Relaxed point defects in Hg2CdTe2Se (Cmc21)

Each is one defect in a periodic cell, named by the atoms that it adds and removes. Nearby atoms may have rearranged, and its site needn't be the most stable one. Unless it was free, the lattice is the bulk crystal's, which may come from another functional.

One Se vacancy (Cd8Hg16Se7Te16, charge +2), relaxed in r2SCAN+rVV10:
47
Lattice="0 -7.8 7.412 0 -7.8 -7.412 13.5337 0 0" pbc="T T T"
Cd 6.771 -8.946 -3.953
Hg 2.251 -9.18 -3.711
Hg 11.287 -9.156 -3.709
Hg 4.634 -5.203 -3.639
Hg 8.899 -5.201 -3.648
Cd 0.004 -5.08 -3.159
Te 4.603 -10.397 -2.88
Te 8.938 -10.396 -2.887
Se 13.532 -10.411 -2.945
Se 6.769 -6.566 -2.841
Te 2.303 -6.526 -2.8
Te 11.231 -6.515 -2.782
Cd 0.002 -9.914 -0.425
Hg 10.796 -14.558 -0.21
Hg 2.738 -14.545 -0.225
Cd 6.767 -6.675 -0.211
Cd 13.528 -2.755 -0.211
Cd 6.761 -14.377 -0.148
Hg 4.632 -10.305 -0.113
Hg 8.906 -10.308 -0.119
Hg 4.598 -2.579 0.033
Hg 8.901 -2.577 0.023
Hg 2.23 -6.469 0.059
Hg 11.294 -6.471 0.077
Se 6.754 -1.224 0.834
Te 4.591 -12.929 0.942
Te 8.937 -12.935 0.932
Te 2.269 -9.165 0.907
Te 11.263 -9.168 0.914
Se 6.769 -9.068 0.876
Se -0.001 -5.185 0.853
Te 4.597 -5.238 0.862
Te 8.928 -5.235 0.864
Te 2.19 -1.384 0.886
Te 11.32 -1.398 0.89
Cd 6.771 -8.926 3.505
Cd 0.01 -5.067 3.5
Hg 2.273 -9.179 3.735
Hg 11.267 -9.154 3.742
Hg 4.647 -5.262 3.662
Hg 8.898 -5.264 3.668
Te 2.234 -6.467 4.499
Te 11.314 -6.454 4.519
Te 4.611 -10.357 4.622
Te 8.932 -10.353 4.612
Se 0 -10.333 4.569
Se 6.772 -6.542 4.62

One Se vacancy (Cd8Hg16Se7Te16, charge -2), relaxed in r2SCAN+rVV10:
47
Lattice="0 -7.8 7.412 0 -7.8 -7.412 13.5337 0 0" pbc="T T T"
Hg 2.158 -9.283 -3.972
Cd 6.745 -9.024 -3.95
Hg 11.289 -9.279 -3.917
Hg 4.562 -5.256 -3.873
Hg 8.88 -5.261 -3.89
Cd 13.369 -5.196 -3.564
Se 13.499 -10.521 -2.991
Te 4.519 -10.405 -2.856
Te 2.193 -6.565 -2.912
Se 6.721 -6.581 -2.886
Te 8.942 -10.435 -2.837
Te 11.122 -6.656 -2.693
Cd 0.16 -10.588 -0.34
Cd 6.795 -14.434 -0.174
Hg 1.454 -13.025 -0.185
Cd 6.787 -6.603 -0.228
Hg 2.161 -6.406 -0.076
Cd 0.005 -2.668 -0.074
Hg 4.683 -10.5 0.034
Hg 8.944 -10.54 0.031
Hg 9.121 -2.525 0.014
Hg 4.419 -2.422 0.033
Hg 11.287 -6.664 0.111
Te 4.438 -13.181 0.75
Te 9.168 -13.216 0.749
Te 2.139 -0.974 0.702
Te 2.29 -9.11 0.806
Se 6.825 -9.056 0.84
Te 4.545 -5.176 0.803
Se 13.473 -5.188 0.818
Se 6.785 -1.319 0.812
Te 11.362 -1.048 0.753
Te 11.434 -9.375 0.907
Te 8.997 -5.233 0.926
Hg 12.311 -13.468 1.296
Cd 6.772 -8.979 3.517
Cd 13.498 -5.256 3.486
Hg 2.172 -9.236 3.637
Hg 4.475 -5.304 3.65
Hg 11.364 -9.051 3.754
Hg 9.078 -5.384 3.79
Se 13.521 -10.499 4.624
Te 4.569 -10.428 4.566
Te 8.983 -10.425 4.556
Te 2.195 -6.6 4.603
Se 6.737 -6.545 4.555
Te 11.38 -6.506 4.884

One Se vacancy (Cd8Hg16Se7Te16, charge -1, atomic moments summing to 0.6 μB), relaxed in r2SCAN+rVV10:
47
Lattice="0 -7.8 7.412 0 -7.8 -7.412 13.5337 0 0" pbc="T T T"
Hg 2.151 -9.306 -3.957
Hg 11.306 -9.334 -3.881
Cd 6.756 -8.989 -3.932
Hg 8.836 -5.223 -3.855
Hg 4.533 -5.245 -3.832
Cd 13.384 -5.18 -3.642
Se 13.521 -10.562 -2.923
Te 2.176 -6.574 -2.925
Se 6.705 -6.551 -2.861
Te 4.527 -10.373 -2.839
Te 8.937 -10.433 -2.834
Te 11.145 -6.635 -2.811
Cd 0.158 -10.678 -0.281
Cd 6.779 -14.442 -0.194
Cd 6.781 -6.573 -0.195
Hg 1.501 -13.29 -0.068
Hg 2.142 -6.448 -0.089
Cd 0.019 -2.68 -0.113
Hg 8.959 -10.52 0.029
Hg 4.694 -10.425 0.041
Hg 11.316 -6.618 0.012
Hg 9.092 -2.479 0.008
Hg 4.424 -2.457 0.051
Te 2.142 -0.993 0.713
Te 9.166 -13.193 0.783
Te 4.436 -13.116 0.772
Te 4.506 -5.202 0.842
Se 13.481 -5.184 0.809
Se 6.77 -1.3 0.83
Te 11.396 -1.073 0.786
Te 11.442 -9.331 0.862
Te 2.254 -9.161 0.85
Se 6.844 -9.035 0.853
Te 9.027 -5.207 0.893
Hg 12.288 -13.589 1.051
Cd 6.779 -8.967 3.527
Cd 13.458 -5.257 3.469
Hg 2.17 -9.245 3.701
Hg 11.356 -9.013 3.696
Hg 9.099 -5.366 3.747
Hg 4.502 -5.27 3.701
Se 13.493 -10.495 4.586
Te 4.575 -10.408 4.587
Te 9.002 -10.392 4.56
Te 2.171 -6.551 4.619
Se 6.758 -6.525 4.551
Te 11.367 -6.505 4.894

One Te vacancy (Cd8Hg16Se8Te15, charge +2), relaxed in r2SCAN+rVV10:
47
Lattice="0 -7.8 7.412 0 -7.8 -7.412 13.5337 0 0" pbc="T T T"
Cd 13.041 -4.783 -4.077
Cd 6.829 -8.977 -3.984
Hg 2.211 -9.79 -3.859
Hg 5.169 -4.922 -3.875
Hg 11.241 -9.158 -3.819
Hg 9.041 -5.275 -3.69
Te 4.648 -10.355 -2.795
Te 8.96 -10.39 -2.811
Se 13.444 -10.415 -2.846
Se 6.84 -6.601 -2.815
Te 11.385 -6.541 -2.768
Cd 6.793 -14.437 -0.219
Cd 13.475 -10.535 -0.213
Cd 6.801 -6.672 -0.167
Cd 0.013 -2.738 -0.192
Hg 11.277 -14.271 -0.034
Hg 2.167 -14.215 0.01
Hg 8.976 -10.375 0.007
Hg 4.658 -10.344 0.043
Hg 8.976 -2.566 -0.048
Hg 4.589 -2.502 0.049
Hg 11.274 -6.488 0.066
Hg 2.178 -6.415 0.618
Se 13.49 -12.965 0.82
Te 2.213 -9.166 0.776
Se 6.8 -1.26 0.816
Te 11.332 -1.334 0.821
Te 4.565 -13.037 0.853
Te 8.959 -13.031 0.898
Se 6.804 -9.071 0.895
Te 11.325 -9.141 0.905
Te 4.619 -5.195 0.875
Te 8.948 -5.203 0.882
Se 13.464 -5.142 0.896
Te 2.194 -1.3 0.867
Cd 6.75 -8.96 3.538
Hg 2.161 -9.089 3.59
Cd 13.478 -5.069 3.565
Hg 11.309 -9.15 3.735
Hg 4.618 -5.249 3.73
Hg 8.957 -5.247 3.698
Se 0.032 -10.392 4.581
Te 8.948 -10.401 4.559
Te 4.495 -10.309 4.623
Te 2.209 -6.451 4.598
Se 6.784 -6.539 4.565
Te 11.302 -6.491 4.577

One Te vacancy (Cd8Hg16Se8Te15, charge -2), relaxed in r2SCAN+rVV10:
47
Lattice="0 -7.8 7.412 0 -7.8 -7.412 13.5337 0 0" pbc="T T T"
Cd 6.873 -8.963 -3.835
Hg 2.796 -8.664 -3.792
Hg 8.925 -5.248 -3.658
Cd 13.489 -5.054 -3.673
Hg 11.564 -9.257 -3.558
Hg 4.015 -6.182 -3.622
Te 4.721 -10.513 -2.797
Te 9.087 -10.425 -2.797
Se 0.363 -10.233 -2.767
Se 6.761 -6.538 -2.796
Te 11.284 -6.514 -2.719
Hg 1.508 -6.409 -1.615
Cd 6.651 -14.405 -0.198
Cd 0.167 -10.496 -0.088
Cd 6.677 -6.589 -0.13
Cd 13.491 -2.758 -0.094
Hg 4.577 -2.677 -0.09
Hg 2.341 -14.213 -0.044
Hg 4.417 -10.273 0.044
Hg 11.422 -14.147 0.119
Hg 8.94 -10.303 0.062
Hg 8.947 -2.519 0.088
Hg 11.426 -6.31 0.171
Te 2.206 -8.738 0.735
Te 4.267 -5.36 0.651
Te 8.937 -13.028 0.897
Se 6.735 -9.054 0.923
Te 11.371 -9.105 0.903
Te 2.229 -1.295 0.853
Se 6.705 -1.249 0.886
Te 4.581 -12.919 1.01
Se 0.121 -5.153 0.956
Te 8.931 -5.224 0.954
Te 11.33 -1.267 0.98
Se 0.109 -12.928 1.055
Hg 4.467 -5.301 3.424
Hg 2.409 -9.134 3.547
Cd 6.641 -9.135 3.597
Cd 13.528 -4.838 3.561
Hg 11.439 -9.147 3.739
Hg 8.907 -5.37 3.82
Te 4.483 -10.762 4.484
Se 6.634 -6.621 4.545
Se 0.117 -10.387 4.643
Te 9.015 -10.344 4.639
Te 2.143 -6.473 4.565
Te 11.393 -6.432 4.668

One Te vacancy (Cd8Hg16Se8Te15, charge -1, atomic moments summing to 0.6 μB), loosely relaxed in r2SCAN+rVV10:
47
Lattice="0 -7.8 7.412 0 -7.8 -7.412 13.5337 0 0" pbc="T T T"
Hg 2.518 -9.179 -3.816
Cd 6.915 -8.906 -3.838
Cd 13.341 -4.934 -3.826
Hg 11.447 -9.192 -3.663
Hg 8.922 -5.239 -3.63
Hg 3.9 -6.096 -3.541
Te 9.062 -10.423 -2.786
Se 0.176 -10.348 -2.761
Se 6.683 -6.494 -2.792
Te 4.716 -10.377 -2.695
Te 11.342 -6.501 -2.707
Hg 1.705 -6.636 -1.653
Cd 6.678 -14.411 -0.17
Hg 2.381 -14.113 -0.078
Cd 6.651 -6.592 -0.108
Cd 0.016 -2.754 -0.097
Hg 4.611 -2.681 -0.056
Hg 11.362 -14.179 0.034
Cd 0.145 -10.506 -0.049
Hg 8.958 -10.301 0.082
Hg 8.945 -2.554 0.058
Hg 4.414 -10.287 0.211
Hg 11.44 -6.288 0.226
Te 4.252 -5.338 0.693
Te 2.186 -8.758 0.767
Se 0.237 -5.215 0.798
Te 8.949 -13.025 0.91
Te 11.371 -9.09 0.906
Te 8.932 -5.239 0.932
Te 11.349 -1.29 0.91
Te 2.261 -1.207 0.857
Se 6.735 -1.248 0.905
Se 0.084 -12.959 0.98
Se 6.745 -9.047 0.951
Te 4.603 -12.955 1.117
Hg 4.508 -5.152 3.433
Cd 0.063 -4.925 3.463
Hg 2.468 -9.121 3.573
Cd 6.652 -9.063 3.633
Hg 11.454 -9.133 3.751
Hg 8.911 -5.373 3.796
Te 4.528 -10.706 4.53
Se 0.169 -10.386 4.64
Te 9.026 -10.33 4.622
Se 6.624 -6.546 4.578
Te 2.213 -6.447 4.561
Te 11.423 -6.413 4.597

One Te vacancy (Cd8Hg16Se8Te15, charge -3, atomic moments summing to 0.6 μB), relaxed in r2SCAN+rVV10:
47
Lattice="0 -7.8 7.412 0 -7.8 -7.412 13.5337 0 0" pbc="T T T"
Cd 6.812 -8.93 -3.867
Cd 0.017 -5.039 -3.67
Hg 11.498 -9.268 -3.589
Hg 8.932 -5.309 -3.639
Hg 2.423 -8.575 -3.491
Hg 3.867 -6.091 -3.484
Te 4.661 -10.455 -2.87
Te 9.027 -10.371 -2.791
Se 6.725 -6.509 -2.834
Se 0.203 -10.356 -2.713
Te 11.324 -6.513 -2.747
Hg 1.455 -6.365 -1.58
Cd 6.675 -14.41 -0.183
Cd 6.699 -6.606 -0.176
Hg 2.41 -14.315 -0.066
Cd 0.066 -2.737 -0.132
Hg 4.522 -2.681 -0.149
Cd 0.17 -10.548 -0.04
Hg 4.43 -10.384 -0.046
Hg 11.445 -14.158 0.143
Hg 8.949 -10.294 0.084
Hg 11.449 -6.311 0.138
Hg 8.961 -2.513 0.074
Te 4.301 -5.378 0.644
Te 2.24 -8.791 0.703
Te 8.963 -13.024 0.898
Se 6.728 -9.061 0.896
Te 11.385 -9.104 0.905
Te 8.952 -5.231 0.937
Te 2.272 -1.334 0.944
Se 6.715 -1.269 0.86
Te 11.372 -1.3 0.95
Te 4.6 -12.962 1.037
Se 0.128 -5.144 0.952
Se 0.156 -12.985 1.067
Hg 4.561 -5.237 3.414
Hg 2.439 -9.111 3.522
Cd 6.698 -9.051 3.569
Cd 13.514 -4.926 3.56
Hg 11.402 -9.144 3.742
Hg 8.938 -5.292 3.806
Te 4.569 -10.664 4.446
Te 2.209 -6.449 4.548
Se 0.119 -10.354 4.604
Te 9.014 -10.373 4.621
Se 6.709 -6.582 4.562
Te 11.368 -6.453 4.686

One Cd vacancy (Cd7Hg16Se8Te16, charge -2), relaxed in r2SCAN+rVV10:
47
Lattice="0 -7.8 7.412 0 -7.8 -7.412 13.5337 0 0" pbc="T T T"
Cd 6.767 -8.969 -3.878
Hg 2.185 -8.972 -3.622
Hg 11.356 -8.965 -3.62
Hg 4.429 -5.369 -3.635
Hg 9.105 -5.382 -3.639
Te 1.911 -6.294 -2.957
Se 0.002 -10.435 -2.85
Te 11.628 -6.29 -2.945
Te 4.533 -10.363 -2.816
Te 9.006 -10.358 -2.821
Se 6.767 -6.522 -2.85
Cd 0.003 -2.703 -0.262
Cd 6.761 -14.43 -0.175
Cd 13.531 -10.668 -0.198
Cd 6.764 -6.637 -0.191
Hg 2.151 -6.487 -0.186
Hg 11.354 -6.498 -0.176
Hg 2.024 -14.17 0.005
Hg 11.497 -14.177 0.012
Hg 4.521 -10.373 0.049
Hg 9.007 -10.372 0.044
Hg 4.532 -2.542 -0.033
Hg 8.993 -2.53 -0.044
Te 4.522 -5.246 0.846
Te 8.998 -5.237 0.844
Se 13.524 -5.151 0.843
Te 4.526 -13.068 0.891
Te 8.995 -13.067 0.886
Te 2.157 -9.117 0.897
Se 6.764 -9.076 0.861
Te 11.371 -9.121 0.912
Te 2.194 -1.297 0.899
Se 6.762 -1.28 0.87
Te 11.337 -1.301 0.905
Se 13.527 -12.934 1.115
Cd 6.768 -8.981 3.524
Cd 0.003 -5.056 3.479
Hg 4.545 -5.25 3.684
Hg 8.981 -5.247 3.684
Hg 2.023 -9.254 3.788
Hg 11.507 -9.241 3.802
Se 13.531 -10.737 4.532
Te 4.541 -10.397 4.546
Te 8.992 -10.401 4.536
Te 2.19 -6.513 4.569
Se 6.766 -6.531 4.569
Te 11.339 -6.504 4.576

One interstitial Se atom (Cd8Hg16Se9Te16, charge -2), loosely relaxed in r2SCAN+rVV10:
49
Lattice="0 -7.8 7.412 0 -7.8 -7.412 13.5337 0 0" pbc="T T T"
Se 6.916 -8.471 -6.649
Cd 13.428 -4.897 -4.075
Cd 6.638 -9.095 -4.01
Hg 2.325 -9.164 -3.778
Hg 11.356 -9.169 -3.686
Hg 8.855 -5.422 -3.702
Hg 4.546 -5.363 -3.519
Te 1.99 -6.462 -3.011
Se 0.04 -10.476 -2.92
Te 11.362 -6.458 -2.91
Te 8.975 -10.296 -2.76
Se 6.749 -6.683 -2.773
Te 4.47 -10.263 -2.461
Cd 6.841 -13.907 -0.307
Cd 13.395 -10.797 -0.316
Hg 1.753 -7.096 -0.272
Cd 0.103 -2.807 -0.154
Cd 6.617 -6.613 -0.073
Hg 11.25 -6.255 -0.073
Hg 11.238 -14.417 -0.041
Hg 8.798 -2.31 0.027
Hg 2.477 -14.238 0.09
Hg 9.08 -10.122 0.065
Hg 4.797 -2.731 0.228
Hg 4.467 -9.909 0.274
Te 4.042 -5.747 0.457
Se 0.002 -13.177 0.743
Te 11.502 -8.99 0.829
Se 0.036 -5.232 0.843
Te 8.911 -5.127 0.785
Te 2.352 -1.377 0.811
Te 9.128 -12.823 0.9
Te 11.378 -1.438 0.885
Te 4.624 -12.777 1.039
Se 6.859 -9.008 1.076
Te 1.884 -9.441 1.182
Se 6.268 -3.665 2.136
Hg 4.516 -5.232 3.307
Cd 0.017 -5.131 3.485
Hg 8.903 -5.14 3.634
Hg 11.34 -9.123 3.657
Cd 6.886 -8.99 3.741
Hg 2.34 -9.074 4.015
Se 6.767 -6.489 4.521
Te 11.285 -6.454 4.538
Te 9.083 -10.498 4.612
Se 0.018 -10.39 4.616
Te 2.321 -6.352 4.629
Te 4.671 -10.44 4.78

One interstitial Se atom (Cd8Hg16Se9Te16, charge -1, atomic moments summing to 0.6 μB), relaxed in r2SCAN+rVV10:
49
Lattice="0 -7.8 7.412 0 -7.8 -7.412 13.5337 0 0" pbc="T T T"
Se 7.003 -8.567 -6.605
Cd 13.476 -4.939 -4.066
Cd 6.604 -9.203 -4.023
Hg 11.288 -9.159 -3.667
Hg 2.316 -9.12 -3.684
Hg 8.914 -5.407 -3.74
Hg 4.593 -5.437 -3.396
Se 0.014 -10.428 -2.904
Se 6.838 -6.752 -2.854
Te 11.381 -6.461 -2.882
Te 2.017 -6.447 -2.862
Te 8.932 -10.374 -2.825
Te 4.496 -10.277 -2.452
Cd 6.805 -13.966 -0.252
Cd 13.418 -10.746 -0.299
Cd 6.725 -6.754 -0.172
Cd 0.125 -2.768 -0.196
Hg 11.218 -6.265 -0.063
Hg 11.27 -14.437 -0.046
Hg 9.135 -10.195 -0.016
Hg 1.718 -6.979 -0.027
Hg 8.905 -2.404 -0.009
Hg 2.487 -14.144 0.114
Te 4.196 -5.643 0.145
Hg 4.777 -2.258 0.109
Hg 4.607 -9.927 0.286
Se 0 -13.133 0.744
Te 11.488 -8.981 0.829
Te 8.876 -5.151 0.811
Te 9.135 -12.867 0.867
Se 13.515 -5.163 0.88
Te 11.402 -1.438 0.901
Te 2.281 -1.27 0.885
Te 4.647 -12.775 1.12
Te 2 -9.441 1.13
Se 6.961 -9.049 1.101
Se 5.924 -3.841 1.931
Hg 4.341 -5.173 3.437
Cd 13.508 -5.071 3.527
Hg 11.3 -9.158 3.645
Hg 8.907 -5.251 3.645
Cd 6.868 -8.901 3.765
Hg 2.33 -9.16 3.962
Te 11.286 -6.489 4.538
Te 9.029 -10.488 4.59
Se -0.001 -10.403 4.587
Te 2.242 -6.419 4.624
Se 6.687 -6.427 4.562
Te 4.684 -10.428 4.726

One interstitial Te atom (Cd8Hg16Se8Te17, charge -2), relaxed in r2SCAN+rVV10:
49
Lattice="0 -7.8 7.412 0 -7.8 -7.412 13.5337 0 0" pbc="T T T"
Te 4.889 -7.238 -5.117
Cd 6.94 -8.78 -3.977
Hg 2.003 -8.929 -3.879
Cd 0.047 -5.163 -3.91
Hg 11.32 -9.345 -3.714
Hg 8.971 -5.363 -3.709
Hg 4.991 -5.027 -3.616
Te 4.517 -10.397 -3.431
Te 11.384 -6.611 -2.906
Se 0.043 -10.497 -2.824
Te 8.902 -10.394 -2.737
Te 2.231 -6.399 -2.724
Se 7.132 -6.596 -2.338
Hg 4.246 -9.793 -0.763
Cd 13.485 -2.655 -0.302
Cd 0.021 -10.661 -0.17
Hg 9.018 -2.911 -0.249
Hg 2.431 -14.048 -0.057
Hg 11.364 -6.64 -0.117
Cd 6.482 -14.444 0.004
Hg 1.98 -6.216 0.048
Hg 11.26 -14.297 0.145
Hg 8.743 -10.343 0.118
Cd 6.994 -6.631 0.249
Te 4.476 -12.288 0.379
Hg 4.649 -2.684 0.479
Se 7.031 -1.511 0.681
Te 2.163 -1.267 0.697
Te 11.29 -9.273 0.827
Te 2.048 -8.952 0.792
Se 0.009 -13.075 0.862
Te 8.847 -13.077 0.886
Se 6.548 -9.124 0.935
Se 13.33 -5.03 0.891
Te 11.244 -1.401 0.865
Te 4.522 -5.41 0.997
Te 9.228 -5.297 1.168
Hg 2.322 -9.436 3.535
Cd 0.001 -5.104 3.526
Cd 6.766 -9.078 3.57
Hg 11.453 -8.999 3.63
Hg 4.397 -5.364 3.957
Hg 8.798 -5.306 4.026
Te 9.121 -10.422 4.41
Se 13.518 -10.499 4.465
Te 2.037 -6.742 4.542
Se 6.654 -6.687 4.709
Te 11.307 -6.439 4.693
Te 4.591 -10.382 4.842

One interstitial Te atom (Cd8Hg16Se8Te17, charge -1, atomic moments summing to 0.6 μB), loosely relaxed in r2SCAN+rVV10:
49
Lattice="0 -7.8 7.412 0 -7.8 -7.412 13.5337 0 0" pbc="T T T"
Te 4.821 -6.568 -5.35
Cd 6.704 -8.625 -4.011
Cd 0.116 -5.214 -3.875
Hg 2.054 -8.768 -3.67
Hg 11.229 -9.354 -3.646
Hg 8.985 -5.406 -3.595
Hg 5.044 -4.736 -3.407
Te 4.496 -10.062 -3.021
Se 0.029 -10.426 -2.864
Te 11.405 -6.631 -2.924
Te 8.768 -10.344 -2.841
Te 2.351 -6.238 -2.614
Se 6.956 -6.54 -2.375
Hg 1.796 -14.507 -0.48
Te 4.331 -12.963 -0.434
Cd 6.838 -14.636 -0.289
Cd 0.044 -10.693 -0.241
Hg 4.651 -10.119 -0.206
Cd 0.025 -2.773 -0.188
Hg 9.021 -10.427 -0.061
Hg 11.347 -6.645 -0.141
Hg 9.125 -2.776 -0.115
Hg 11.184 -14.291 0.215
Hg 2.049 -6.52 0.157
Cd 6.831 -6.672 0.255
Hg 4.627 -2.672 0.316
Te 2.206 -9.251 0.839
Se 6.978 -1.475 0.794
Se 13.514 -13.075 0.883
Te 11.391 -9.257 0.874
Se 13.387 -5.179 0.865
Te 11.349 -1.396 0.921
Te 2.174 -1.336 0.894
Te 8.82 -13.059 0.963
Se 6.812 -9.213 0.982
Te 9.147 -5.326 1.01
Te 4.502 -5.337 1.105
Cd 13.424 -5.02 3.486
Hg 1.942 -9.43 3.642
Cd 6.812 -9.053 3.62
Hg 11.319 -9.012 3.696
Hg 9.046 -5.226 3.841
Hg 4.528 -5.114 4.003
Te 2.031 -6.668 4.187
Te 9.047 -10.476 4.516
Se 6.871 -6.599 4.472
Se 13.318 -10.6 4.591
Te 4.467 -10.059 4.843
Te 11.366 -6.456 4.763

One interstitial Hg atom (Cd8Hg17Se8Te16, charge +2), relaxed in r2SCAN+rVV10:
49
Lattice="0 -7.8 7.412 0 -7.8 -7.412 13.5337 0 0" pbc="T T T"
Hg 4.607 -5.455 -3.934
Cd 13.529 -5.009 -3.868
Cd 6.912 -8.824 -3.756
Hg 9.041 -5.19 -3.678
Hg 11.294 -9.089 -3.636
Hg 2.034 -9.019 -3.418
Te 8.987 -10.368 -2.752
Se 13.459 -10.423 -2.768
Te 4.561 -10.125 -2.766
Se 6.802 -6.397 -2.765
Te 11.361 -6.435 -2.773
Te 2.224 -6.329 -2.747
Hg 4.631 -3.725 -0.86
Cd 6.908 -14.381 -0.19
Cd 13.467 -2.847 -0.219
Cd 13.47 -10.531 -0.14
Cd 6.741 -6.709 -0.144
Hg 11.288 -14.257 0.027
Hg 2.023 -14.138 -0.049
Hg 11.317 -6.457 0.03
Hg 9.231 -2.746 -0.049
Hg 4.601 -10.354 0.089
Hg 9.018 -10.298 0.055
Hg 2.123 -6.548 0.078
Te 4.543 -13.104 0.722
Te 9.005 -12.951 0.935
Se 13.443 -12.925 0.925
Te 2.184 -9.197 0.905
Se 6.792 -9.103 0.922
Te 8.936 -5.29 0.934
Se 13.521 -5.192 0.908
Hg 4.547 -1.335 0.942
Te 11.345 -9.081 0.953
Te 11.39 -1.304 0.951
Se 7.042 -1.187 0.978
Te 1.914 -1.187 1.058
Te 4.53 -5.437 1.155
Cd 0.002 -5.005 3.532
Cd 6.829 -8.865 3.555
Hg 1.997 -9.007 3.724
Hg 9.023 -5.207 3.743
Hg 11.299 -9.047 3.753
Hg 4.643 -5.005 4.114
Te 4.493 -10.355 4.189
Se 13.474 -10.392 4.599
Te 8.967 -10.323 4.613
Se 6.8 -6.463 4.596
Te 2.235 -6.38 4.573
Te 11.366 -6.419 4.64

One interstitial Cd atom (Cd9Hg16Se8Te16, charge +2), relaxed in r2SCAN+rVV10:
49
Lattice="0 -7.8 7.412 0 -7.8 -7.412 13.5337 0 0" pbc="T T T"
Cd 0 -5.083 -3.88
Cd 6.77 -8.748 -3.818
Hg 2.191 -9.137 -3.69
Hg 11.337 -9.144 -3.695
Hg 4.546 -5.2 -3.735
Hg 9.009 -5.206 -3.733
Te 4.609 -10.376 -2.862
Te 8.927 -10.381 -2.864
Se 0 -10.388 -2.81
Te 2.233 -6.465 -2.818
Te 11.317 -6.473 -2.806
Se 6.774 -6.381 -2.819
Cd 13.532 -10.525 -0.173
Cd 6.776 -6.665 -0.205
Cd 0.002 -2.702 -0.247
Cd 6.775 -14.465 -0.145
Hg 4.437 -2.511 -0.102
Hg 9.087 -2.501 -0.103
Hg 2.155 -14.24 0.026
Hg 11.374 -14.241 0.026
Hg 4.619 -10.414 -0.013
Hg 8.912 -10.398 -0.008
Hg 2.013 -6.568 -0.03
Hg 11.531 -6.557 -0.016
Se 6.761 -9.072 0.844
Te 4.56 -13.072 0.867
Te 8.978 -13.061 0.866
Se 13.532 -12.939 0.89
Te 2.249 -9.169 0.865
Te 11.286 -9.163 0.873
Te 4.558 -5.23 0.888
Te 8.997 -5.23 0.874
Se 0.012 -5.096 0.89
Se 6.763 -1.378 0.919
Te 2.163 -1.308 0.904
Te 11.37 -1.309 0.904
Cd 6.772 -3.846 2.287
Cd 6.773 -8.96 3.476
Cd 0.006 -4.977 3.529
Hg 2.177 -9.159 3.686
Hg 11.362 -9.147 3.693
Hg 4.486 -5.353 3.822
Hg 9.035 -5.359 3.81
Se 0.001 -10.441 4.543
Te 4.564 -10.34 4.541
Te 8.978 -10.344 4.537
Se 6.764 -6.569 4.612
Te 2.127 -6.497 4.603
Te 11.404 -6.484 4.608

Te in place of one Hg atom (Cd8Hg15Se8Te17, charge +2), relaxed in r2SCAN+rVV10:
48
Lattice="0 -7.8 7.412 0 -7.8 -7.412 13.5337 0 0" pbc="T T T"
Cd 6.786 -8.949 -3.89
Cd 13.481 -5.035 -3.885
Hg 2.175 -9.109 -3.659
Hg 11.307 -9.12 -3.67
Hg 8.984 -5.244 -3.687
Hg 4.594 -5.304 -3.619
Se 0.003 -10.413 -2.868
Te 8.963 -10.383 -2.844
Te 4.552 -10.345 -2.849
Se 6.788 -6.541 -2.832
Te 11.332 -6.469 -2.796
Te 2.171 -6.443 -2.848
Cd 6.823 -14.498 -0.242
Cd -0.001 -10.452 -0.241
Cd 6.747 -6.666 -0.182
Cd 13.501 -2.745 -0.176
Hg 4.504 -10.207 -0.052
Hg 4.828 -2.667 -0.086
Te 2.11 -14.253 0.038
Hg 11.107 -14.339 -0.025
Hg 9 -10.3 -0.043
Hg 2.125 -6.417 -0.022
Hg 11.343 -6.426 0.03
Hg 9.011 -2.596 -0.013
Se 6.755 -9.105 0.835
Te 2.341 -1.444 0.848
Te 4.621 -13.001 0.868
Te 8.88 -12.96 0.905
Se 13.311 -12.873 0.868
Te 2.166 -9.084 0.926
Te 11.344 -9.103 0.883
Te 4.524 -5.261 0.893
Te 8.946 -5.247 0.864
Se 0 -5.138 0.939
Se 6.834 -1.268 0.88
Te 11.342 -1.339 0.919
Cd 6.818 -8.958 3.457
Cd 0.011 -5.059 3.59
Hg 2.17 -9.373 3.739
Hg 11.287 -9.119 3.688
Hg 4.744 -5.183 3.701
Hg 9.005 -5.23 3.669
Te 4.621 -10.393 4.534
Se 6.825 -6.558 4.55
Te 2.312 -6.544 4.539
Te 8.964 -10.376 4.587
Se 13.469 -10.427 4.605
Te 11.344 -6.47 4.596

Te in place of one Cd atom (Cd7Hg16Se8Te17, charge +2), relaxed in r2SCAN+rVV10:
48
Lattice="0 -7.8 7.412 0 -7.8 -7.412 13.5337 0 0" pbc="T T T"
Cd 6.773 -8.959 -3.927
Te 0.026 -4.984 -3.858
Hg 2.182 -9.322 -3.799
Hg 11.348 -9.257 -3.775
Hg 4.616 -5.196 -3.744
Hg 8.91 -5.202 -3.734
Se 6.76 -6.544 -2.855
Se 13.526 -10.447 -2.817
Te 4.574 -10.346 -2.819
Te 8.968 -10.345 -2.826
Te 2.221 -6.55 -2.776
Te 11.324 -6.527 -2.765
Cd 6.765 -14.447 -0.213
Cd 0.011 -10.556 -0.179
Cd 6.762 -6.664 -0.216
Hg 2.276 -14.249 -0.061
Cd 0.019 -2.728 -0.114
Hg 11.197 -14.316 -0.04
Hg 4.605 -10.346 -0.001
Hg 8.923 -10.337 -0.006
Hg 4.597 -2.56 0.026
Hg 8.924 -2.563 0.018
Hg 11.326 -6.453 0.16
Hg 2.198 -6.434 0.155
Se 13.503 -13.065 0.725
Te 11.33 -9.164 0.85
Te 2.208 -9.15 0.844
Te 2.23 -1.303 0.84
Te 4.578 -13.014 0.869
Te 8.94 -13.005 0.875
Se 6.762 -9.057 0.877
Te 4.592 -5.224 0.877
Te 8.936 -5.228 0.867
Se 13.527 -5.155 0.89
Se 6.764 -1.253 0.854
Te 11.309 -1.348 0.855
Cd 6.763 -8.935 3.513
Cd 0.003 -5.06 3.533
Hg 2.306 -9.122 3.646
Hg 11.196 -9.079 3.642
Hg 4.582 -5.235 3.711
Hg 8.947 -5.229 3.698
Te 2.207 -6.475 4.549
Te 4.583 -10.374 4.614
Te 8.943 -10.374 4.607
Se 13.521 -10.275 4.636
Se 6.769 -6.514 4.564
Te 11.325 -6.453 4.576
